Relaxed surfaces of Mn2Pd6B (P4/mmm)

Miller indices refer to the conventional cell with roughly a = 4.1 Å, c = 7.7 Å. A slab's termination, or an adsorbate's site, needn't be the most stable one. Unless it was free, the lattice is the bulk crystal's, which may come from another functional.

A (001) slab (1 B, 2 Mn and 6 Pd atoms, net moment 9.5 μB), relaxed in RPBE with the first 5 atoms held:
9
Lattice="4.1827 0 0 0 4.1827 0 0 0 20.0238" pbc="T T F"
B 2.091 2.091 5.832
Pd 2.091 0 6.036
Pd 0 2.091 6.036
Pd 2.091 2.091 7.929
Mn 0 0 7.965
Pd 2.091 0 9.781
Pd 0 2.091 9.781
Mn 0 0 11.49
Pd 2.091 2.091 11.64

A (001) slab with H added as an adsorbate (2 B, 1 H, 4 Mn and 12 Pd atoms, net moment 19.1 μB), relaxed in RPBE with the first 10 atoms held:
19
Lattice="4.1827 4.1827 0 -4.1827 4.1827 0 0 0 20.0238" pbc="T T F"
B -2.091 2.091 5.832
B 2.091 2.091 5.832
Pd 0 2.091 6.036
Pd -2.091 4.183 6.036
Pd 2.091 4.183 6.036
Pd 0 6.274 6.036
Pd -2.091 2.091 7.929
Pd 2.091 2.091 7.929
Mn 0 0 7.965
Mn 0 4.183 7.965
Pd 0 2.091 9.685
Pd -2.091 4.183 9.799
Pd 2.091 4.183 9.799
Pd 0 6.274 9.915
Mn 0 0.01 11.508
Mn 0 4.172 11.508
Pd -1.832 2.091 11.714
Pd 1.832 2.091 11.714
H 0 2.091 12.203

A (001) slab with H added as an adsorbate (2 B, 1 H, 4 Mn and 12 Pd atoms, net moment 19.1 μB), relaxed in RPBE with the first 10 atoms held:
19
Lattice="4.1827 4.1827 0 -4.1827 4.1827 0 0 0 20.0238" pbc="T T F"
B -2.091 2.091 5.832
B 2.091 2.091 5.832
Pd 0 2.091 6.036
Pd -2.091 4.183 6.036
Pd 2.091 4.183 6.036
Pd 0 6.274 6.036
Pd -2.091 2.091 7.929
Pd 2.091 2.091 7.929
Mn 0 0 7.965
Mn 0 4.183 7.965
Pd 0.012 2.098 9.767
Pd -2.095 4.165 9.81
Pd 2.084 4.171 9.767
Pd 0.017 6.278 9.81
Mn -0.022 0.022 11.509
Mn -0.001 4.184 11.503
Pd -2.085 6.267 11.646
Pd -2.009 2.009 11.676
H -1.063 1.063 12.694

A (001) slab (2 B, 4 Mn and 12 Pd atoms, net moment 19.1 μB), relaxed in RPBE with the first 10 atoms held:
18
Lattice="4.1827 4.1827 0 -4.1827 4.1827 0 0 0 20.0238" pbc="T T F"
B -2.091 2.091 5.832
B 2.091 2.091 5.832
Pd 0 2.091 6.036
Pd -2.091 4.183 6.036
Pd 2.091 4.183 6.036
Pd 0 6.274 6.036
Pd -2.091 2.091 7.929
Pd 2.091 2.091 7.929
Mn 0 0 7.965
Mn 0 4.183 7.965
Pd 0 2.091 9.771
Pd -2.091 4.183 9.779
Pd 2.091 4.183 9.779
Pd 0 6.274 9.788
Mn 0 0.008 11.497
Mn 0 4.175 11.497
Pd -2.078 2.091 11.644
Pd 2.078 2.091 11.644

A (100) slab (3 B, 6 Mn and 18 Pd atoms, net moment 28.8 μB), relaxed in r2SCAN with the first 14 atoms held:
27
Lattice="4.1265 0 0 0 7.638 0 0 0 24.5962" pbc="T T F"
B 2.063 0 5.664
Pd 0 0 6.029
Pd 2.063 1.967 5.971
Pd 2.063 5.671 5.971
Pd 0 3.819 6.084
Pd 2.063 0 7.948
Mn 0 2.009 7.976
Pd 2.063 3.819 7.989
Mn 0 5.629 7.976
Pd 0 0 10.016
B 2.063 0 10.016
Pd 2.063 2.013 10.016
Pd 0 3.819 10.016
Pd 2.063 5.625 10.016
Mn 0 2.015 12.033
Pd 2.063 3.819 12.045
Mn 0 5.623 12.033
Pd 2.063 0 12.092
Pd 0 0 14.012
Pd 2.063 1.997 14.101
Pd 0 3.819 14.072
Pd 2.063 5.641 14.101
B 2.063 0 14.343
Mn 0 1.989 15.969
Mn 0 5.649 15.969
Pd 2.063 3.819 16.092
Pd 2.063 0 16.307

A (100) slab (3 B, 6 Mn and 18 Pd atoms, net moment 28.8 μB), relaxed in r2SCAN with the first 13 atoms held:
27
Lattice="4.1265 0 0 0 7.638 0 0 0 24.5962" pbc="T T F"
Pd 2.063 0 5.781
Pd 2.063 3.819 5.98
Mn 0 1.981 6.099
Mn 0 5.657 6.099
B 2.063 0 7.749
Pd 2.063 1.995 7.973
Pd 0 3.819 7.983
Pd 2.063 5.643 7.973
Pd 0 0 8.079
Pd 2.063 0 10.016
Mn 0 2.031 10.016
Pd 2.063 3.819 10.016
Mn 0 5.607 10.016
Pd 0 0 12.059
B 2.063 0 12.08
Pd 2.063 2.008 12.056
Pd 0 3.819 12.052
Pd 2.063 5.63 12.056
Pd 2.063 0 14.138
Mn 0 2.01 14.102
Pd 2.063 3.819 14.083
Mn 0 5.628 14.102
Pd 0 3.819 15.991
Pd 0 0 16.053
Pd 2.063 1.968 16.107
Pd 2.063 5.67 16.107
B 2.063 0 16.421

A (100) slab with O added as an adsorbate (6 B, 12 Mn, 1 O and 36 Pd atoms, net moment 57.1 μB), relaxed in r2SCAN with the first 28 atoms held:
55
Lattice="-8.2529 0 0 -4.1265 -7.638 0 0 0 24.5962" pbc="T T F"
B -6.19 0 5.664
B -2.063 0 5.664
Pd -10.316 -5.671 5.971
Pd -6.19 -5.671 5.971
Pd -6.19 -1.967 5.971
Pd -2.063 -1.967 5.971
Pd -4.126 0 6.029
Pd 0 0 6.029
Pd -8.253 -3.819 6.084
Pd -4.126 -3.819 6.084
Pd -6.19 0 7.948
Pd -2.063 0 7.948
Mn -8.253 -5.629 7.976
Mn -4.126 -5.629 7.976
Pd -6.19 -3.819 7.989
Pd -2.063 -3.819 7.989
Mn -8.253 -2.009 7.976
Mn -4.126 -2.009 7.976
Pd -10.316 -5.625 10.016
Pd -6.19 -5.625 10.016
Pd -8.253 -3.819 10.016
Pd -4.126 -3.819 10.016
Pd -6.19 -2.013 10.016
Pd -2.063 -2.013 10.016
B -6.19 0 10.016
Pd -4.126 0 10.016
B -2.063 0 10.016
Pd 0 0 10.016
Mn -4.126 -5.638 12.018
Pd -10.282 -3.819 12.035
Pd -6.224 -3.819 12.035
Mn -4.126 -1.999 12.016
Mn -8.253 -5.636 12.054
Mn -8.253 -2.003 12.054
Pd -6.191 0.001 12.098
Pd -2.062 0.001 12.098
Pd -4.126 -3.817 13.939
Pd -4.126 -7.579 14.066
Pd -10.311 -5.633 14.106
Pd -6.195 -5.633 14.106
Pd -8.253 -3.82 14.09
Pd -6.196 -2.004 14.102
Pd -2.057 -2.004 14.102
Pd -4.126 -0.059 14.059
B -10.316 -7.637 14.341
B -6.19 -7.637 14.341
Mn -8.253 -5.687 15.97
Mn -4.126 -5.539 16.04
Mn -4.126 -2.103 16.045
Mn -8.253 -1.949 15.969
Pd -10.167 -3.816 16.139
Pd -6.339 -3.816 16.139
Pd -6.173 -0.011 16.303
Pd -2.08 -0.011 16.303
O -4.126 -3.821 16.935

A (100) slab with CO added as an adsorbate (6 B, 1 C, 12 Mn, 1 O and 36 Pd atoms, net moment 58 μB), relaxed in r2SCAN with the first 28 atoms held:
56
Lattice="-8.2529 0 0 -4.1265 -7.638 0 0 0 24.5962" pbc="T T F"
B -6.19 0 5.664
B -2.063 0 5.664
Pd -10.316 -5.671 5.971
Pd -6.19 -5.671 5.971
Pd -6.19 -1.967 5.971
Pd -2.063 -1.967 5.971
Pd -4.126 0 6.029
Pd 0 0 6.029
Pd -8.253 -3.819 6.084
Pd -4.126 -3.819 6.084
Pd -6.19 0 7.948
Pd -2.063 0 7.948
Mn -8.253 -5.629 7.976
Mn -4.126 -5.629 7.976
Pd -6.19 -3.819 7.989
Pd -2.063 -3.819 7.989
Mn -8.253 -2.009 7.976
Mn -4.126 -2.009 7.976
Pd -10.316 -5.625 10.016
Pd -6.19 -5.625 10.016
Pd -8.253 -3.819 10.016
Pd -4.126 -3.819 10.016
Pd -6.19 -2.013 10.016
Pd -2.063 -2.013 10.016
B -6.19 0 10.016
Pd -4.126 0 10.016
B -2.063 0 10.016
Pd 0 0 10.016
Mn -8.253 -5.599 12.033
Mn -4.126 -5.622 12.016
Mn -8.253 -2.037 12.035
Mn -4.127 -2.016 12.012
Pd -10.291 -3.818 12.06
Pd -6.215 -3.818 12.059
Pd -6.193 0 12.086
Pd -2.06 0 12.086
Pd -8.253 -7.629 13.94
Pd -8.253 -0.012 13.949
Pd -4.127 -3.817 14.004
Pd -10.297 -5.631 14.108
Pd -6.209 -5.631 14.108
Pd -6.209 -2.006 14.11
Pd -2.045 -2.007 14.112
Pd -8.253 -3.82 14.234
B -6.188 0.001 14.374
B -2.064 0 14.374
Mn -4.127 -5.832 15.89
Mn -4.127 -1.799 15.898
Mn -8.253 -5.737 15.965
Mn -8.253 -1.909 15.97
Pd -5.885 -3.817 16.192
Pd -2.372 -3.818 16.193
Pd -6.194 0 16.342
Pd -2.061 0 16.342
C -4.128 -3.841 17.332
O -4.13 -3.836 18.512

A (100) slab with CO added as an adsorbate (6 B, 1 C, 12 Mn, 1 O and 36 Pd atoms, net moment 57.1 μB), relaxed in r2SCAN with the first 28 atoms held:
56
Lattice="-8.2529 0 0 -4.1265 -7.638 0 0 0 24.5962" pbc="T T F"
B -6.19 0 5.664
B -2.063 0 5.664
Pd -10.316 -5.671 5.971
Pd -6.19 -5.671 5.971
Pd -6.19 -1.967 5.971
Pd -2.063 -1.967 5.971
Pd -4.126 0 6.029
Pd 0 0 6.029
Pd -8.253 -3.819 6.084
Pd -4.126 -3.819 6.084
Pd -6.19 0 7.948
Pd -2.063 0 7.948
Mn -8.253 -5.629 7.976
Mn -4.126 -5.629 7.976
Pd -6.19 -3.819 7.989
Pd -2.063 -3.819 7.989
Mn -8.253 -2.009 7.976
Mn -4.126 -2.009 7.976
Pd -10.316 -5.625 10.016
Pd -6.19 -5.625 10.016
Pd -8.253 -3.819 10.016
Pd -4.126 -3.819 10.016
Pd -6.19 -2.013 10.016
Pd -2.063 -2.013 10.016
B -6.19 0 10.016
Pd -4.126 0 10.016
B -2.063 0 10.016
Pd 0 0 10.016
Mn -8.261 -5.627 12.037
Mn -4.127 -5.619 12.023
Pd -6.194 -3.816 12.038
Pd -2.069 -3.81 12.049
Mn -8.257 -2.024 12.015
Mn -4.129 -2.018 12.044
Pd -6.136 -0.015 12.091
Pd -2.112 -0.017 12.088
Pd -8.252 -0.014 13.911
Pd -10.33 -5.655 14.093
Pd -6.207 -5.645 14.077
Pd -8.267 -3.815 14.06
Pd -4.133 -3.84 14.076
Pd -6.189 -1.998 14.098
Pd -2.077 -1.984 14.134
Pd -4.117 -0.016 14.076
B -6.148 -7.62 14.367
B -6.216 -0.002 14.38
Mn -8.25 -1.982 15.944
Mn -4.13 -5.702 15.972
Mn -8.287 -5.636 15.959
Mn -4.154 -2.051 15.999
Pd -6.224 -3.819 16.076
Pd -2.081 -3.838 16.091
Pd -6.078 -0.03 16.34
Pd -2.158 -0.061 16.386
C -4.966 -6.662 17.666
O -5.047 -6.8 18.817

A (100) slab (6 B, 12 Mn and 36 Pd atoms, net moment 57.6 μB), relaxed in r2SCAN with the first 28 atoms held:
54
Lattice="-8.2529 0 0 -4.1265 -7.638 0 0 0 24.5962" pbc="T T F"
B -6.19 0 5.664
B -2.063 0 5.664
Pd -10.316 -5.671 5.971
Pd -6.19 -5.671 5.971
Pd -6.19 -1.967 5.971
Pd -2.063 -1.967 5.971
Pd -4.126 0 6.029
Pd 0 0 6.029
Pd -8.253 -3.819 6.084
Pd -4.126 -3.819 6.084
Pd -6.19 0 7.948
Pd -2.063 0 7.948
Mn -8.253 -5.629 7.976
Mn -4.126 -5.629 7.976
Pd -6.19 -3.819 7.989
Pd -2.063 -3.819 7.989
Mn -8.253 -2.009 7.976
Mn -4.126 -2.009 7.976
Pd -10.316 -5.625 10.016
Pd -6.19 -5.625 10.016
Pd -8.253 -3.819 10.016
Pd -4.126 -3.819 10.016
Pd -6.19 -2.013 10.016
Pd -2.063 -2.013 10.016
B -6.19 0 10.016
Pd -4.126 0 10.016
B -2.063 0 10.016
Pd 0 0 10.016
Mn -8.253 -5.621 12.035
Mn -4.127 -5.621 12.036
Pd -6.19 -3.819 12.043
Pd -2.063 -3.819 12.043
Mn -8.253 -2.017 12.035
Mn -4.127 -2.017 12.036
Pd -6.19 0 12.092
Pd -2.063 0 12.092
Pd -4.127 0 14.009
Pd 0 0 14.009
Pd -10.317 -5.642 14.1
Pd -6.19 -5.642 14.1
Pd -8.253 -3.819 14.074
Pd -4.127 -3.819 14.074
Pd -6.19 -1.996 14.1
Pd -2.064 -1.996 14.1
B -6.19 0 14.351
B -2.063 0 14.351
Mn -8.253 -5.651 15.971
Mn -4.127 -5.651 15.971
Mn -8.253 -1.987 15.971
Mn -4.127 -1.987 15.971
Pd -6.19 -3.819 16.094
Pd -2.064 -3.819 16.094
Pd -6.19 0 16.315
Pd -2.064 0 16.315
